Relaxed structures from a DFT study of these cases:
- interstitial O in Ti (P63/mmc)
- a neutral Ti vacancy in Ti (P63/mmc)
- O trapped at a vacancy in Ti (P63/mmc)
- O migration by the interstitial mechanism in Ti (P63/mmc)

They can include metastable forms, forms that only their symmetry keeps from distorting, and reference structures, such as a clean host or a free molecule. Many lattices were held, and may come from another functional. Learned potentials proposed many of the starting structures, and made any amorphous part.

A supercell (1 O and 96 Ti atoms), relaxed in r2SCAN:
97
Lattice="11.7438 0 0 -5.8719 10.1705 0 0 0 13.9178" pbc="T T T"
Ti -0.02 1.707 1.134
Ti 2.934 1.699 1.123
Ti 5.889 1.706 1.133
Ti -2.937 6.761 1.132
Ti -4.408 9.324 1.123
Ti -1.469 9.324 1.118
Ti 8.806 1.693 1.161
Ti -1.467 4.242 1.16
Ti 1.469 4.24 1.152
Ti 4.399 4.239 1.153
Ti 7.334 4.242 1.16
Ti 0 6.784 1.151
Ti 2.935 6.782 1.161
Ti 5.869 6.785 1.152
Ti 1.465 9.322 1.151
Ti 4.403 9.321 1.151
O 2.936 0 2.321
Ti 1.467 0.848 3.522
Ti 4.407 0.848 3.518
Ti 7.339 0.85 3.489
Ti 10.278 0.849 3.488
Ti -0.001 3.388 3.488
Ti 2.936 3.411 3.507
Ti 5.875 3.387 3.487
Ti 8.809 3.39 3.48
Ti -1.47 5.932 3.489
Ti 1.465 5.931 3.48
Ti 4.409 5.93 3.479
Ti 7.344 5.932 3.487
Ti -2.935 8.472 3.518
Ti 0.019 8.465 3.505
Ti 2.937 8.48 3.48
Ti 5.854 8.464 3.507
Ti -0.008 1.7 5.806
Ti 2.935 1.709 5.796
Ti 5.878 1.7 5.805
Ti 8.807 1.7 5.802
Ti -1.473 4.236 5.803
Ti 1.464 4.243 5.807
Ti 4.407 4.242 5.807
Ti 7.342 4.237 5.802
Ti -2.937 6.773 5.806
Ti 0.001 6.776 5.806
Ti 2.936 6.781 5.793
Ti 5.87 6.776 5.806
Ti -4.415 9.316 5.796
Ti -1.459 9.318 5.794
Ti 1.472 9.324 5.806
Ti 4.397 9.325 5.807
Ti 1.469 0.847 8.127
Ti 4.404 0.847 8.125
Ti 7.343 0.847 8.121
Ti 10.275 0.848 8.121
Ti 0.001 3.392 8.121
Ti 2.937 3.389 8.126
Ti 5.873 3.392 8.121
Ti 8.808 3.39 8.118
Ti -1.465 5.931 8.121
Ti 1.472 5.935 8.122
Ti 4.402 5.935 8.122
Ti 7.339 5.931 8.121
Ti -2.935 8.476 8.125
Ti -0.001 8.476 8.124
Ti 2.936 8.472 8.122
Ti 5.873 8.476 8.126
Ti 0.001 1.696 10.434
Ti 2.935 1.695 10.433
Ti 5.871 1.696 10.432
Ti 8.808 1.699 10.435
Ti -1.472 4.237 10.435
Ti 1.466 4.24 10.436
Ti 4.405 4.24 10.436
Ti 7.342 4.237 10.435
Ti -2.937 6.782 10.432
Ti 0.001 6.779 10.436
Ti 2.936 6.781 10.439
Ti 5.87 6.779 10.436
Ti -4.404 9.324 10.433
Ti -1.47 9.324 10.432
Ti 1.469 9.324 10.436
Ti 4.401 9.325 10.436
Ti 7.346 0.847 12.751
Ti 10.27 0.847 12.752
Ti 1.458 0.854 12.764
Ti 4.416 0.855 12.763
Ti -0.002 3.396 12.751
Ti 2.936 3.399 12.752
Ti 5.874 3.396 12.751
Ti 8.808 3.39 12.764
Ti -1.464 5.929 12.75
Ti 1.472 5.935 12.755
Ti 4.401 5.935 12.755
Ti 7.337 5.929 12.75
Ti -2.937 8.463 12.763
Ti 0.007 8.472 12.751
Ti 2.936 8.471 12.755
Ti 5.865 8.472 12.752

A supercell (1 O and 95 Ti atoms), relaxed in r2SCAN:
96
Lattice="11.7438 0 0 -5.8719 10.1705 0 0 0 13.9178" pbc="T T T"
Ti 5.882 1.689 1.168
Ti 8.842 1.716 1.2
Ti 2.923 1.752 1.156
Ti -1.469 4.197 1.199
Ti 1.538 4.237 1.181
Ti 4.406 4.223 1.157
Ti 7.336 4.239 1.194
Ti -2.927 6.773 1.168
Ti -0.003 6.754 1.167
Ti 2.928 6.785 1.156
Ti 5.884 6.785 1.158
Ti -4.457 9.301 1.156
Ti -1.5 9.338 1.157
Ti 1.489 9.34 1.167
Ti 4.442 9.264 1.181
Ti 1.442 0.86 3.416
Ti 10.261 0.834 3.471
Ti 4.384 0.851 3.471
Ti 7.334 0.855 3.486
Ti 0.005 3.406 3.468
Ti 2.933 3.398 3.506
Ti 5.861 3.392 3.483
Ti 8.824 3.38 3.479
Ti -1.478 5.934 3.485
Ti 1.465 5.938 3.484
Ti 4.401 5.933 3.459
Ti 7.332 5.94 3.483
Ti -2.949 8.489 3.472
Ti -0.016 8.484 3.456
Ti 2.93 8.474 3.483
Ti 5.863 8.472 3.507
Ti 0.003 1.694 5.707
Ti 2.915 1.685 5.789
Ti 5.856 1.7 5.797
Ti 8.813 1.693 5.808
Ti -1.463 4.235 5.806
Ti 1.448 4.245 5.811
Ti 4.402 4.247 5.797
Ti 7.344 4.235 5.799
Ti -2.948 6.791 5.798
Ti -0.003 6.796 5.794
Ti 2.937 6.78 5.798
Ti 5.863 6.777 5.797
Ti -4.407 9.346 5.789
Ti -1.465 9.322 5.791
Ti 1.453 9.318 5.793
Ti 4.388 9.338 5.813
Ti 4.401 0.838 8.114
Ti 7.345 0.846 8.109
Ti 1.446 0.861 8.103
Ti 10.297 0.862 8.124
Ti -0.001 3.368 8.123
Ti 2.944 3.393 8.112
Ti 5.869 3.39 8.109
Ti 8.803 3.394 8.12
Ti -1.465 5.93 8.109
Ti 1.462 5.936 8.12
Ti 4.403 5.934 8.113
Ti 7.338 5.935 8.109
Ti -2.929 8.484 8.114
Ti -0.007 8.48 8.111
Ti 2.93 8.479 8.12
Ti 5.873 8.467 8.112
Ti 2.94 1.686 10.424
Ti 5.871 1.702 10.433
Ti 1.46 4.23 10.44
Ti 4.405 4.243 10.432
Ti 7.327 4.245 10.424
Ti -2.943 6.779 10.433
Ti 0.002 6.8 10.431
Ti 2.945 6.775 10.439
Ti 5.868 6.776 10.432
Ti -4.394 9.324 10.423
Ti 1.452 9.311 10.431
Ti 4.407 9.333 10.44
Ti 0.002 1.694 10.504
Ti 8.816 1.666 10.452
Ti -1.438 4.244 10.452
Ti -1.458 9.318 10.457
Ti 1.502 0.826 12.737
Ti 7.335 0.83 12.731
Ti 2.954 3.386 12.733
Ti 5.889 3.396 12.749
Ti 8.803 3.393 12.685
Ti -1.455 5.946 12.731
Ti 1.469 5.919 12.749
Ti 7.343 5.914 12.75
Ti 2.948 8.48 12.75
Ti 5.885 8.461 12.733
Ti 10.319 0.841 12.805
Ti 4.41 0.855 12.763
Ti 0.028 3.353 12.806
Ti 4.411 5.928 12.76
Ti -2.94 8.466 12.762
Ti 0.012 8.469 12.781
O 10.237 2.564 13.88
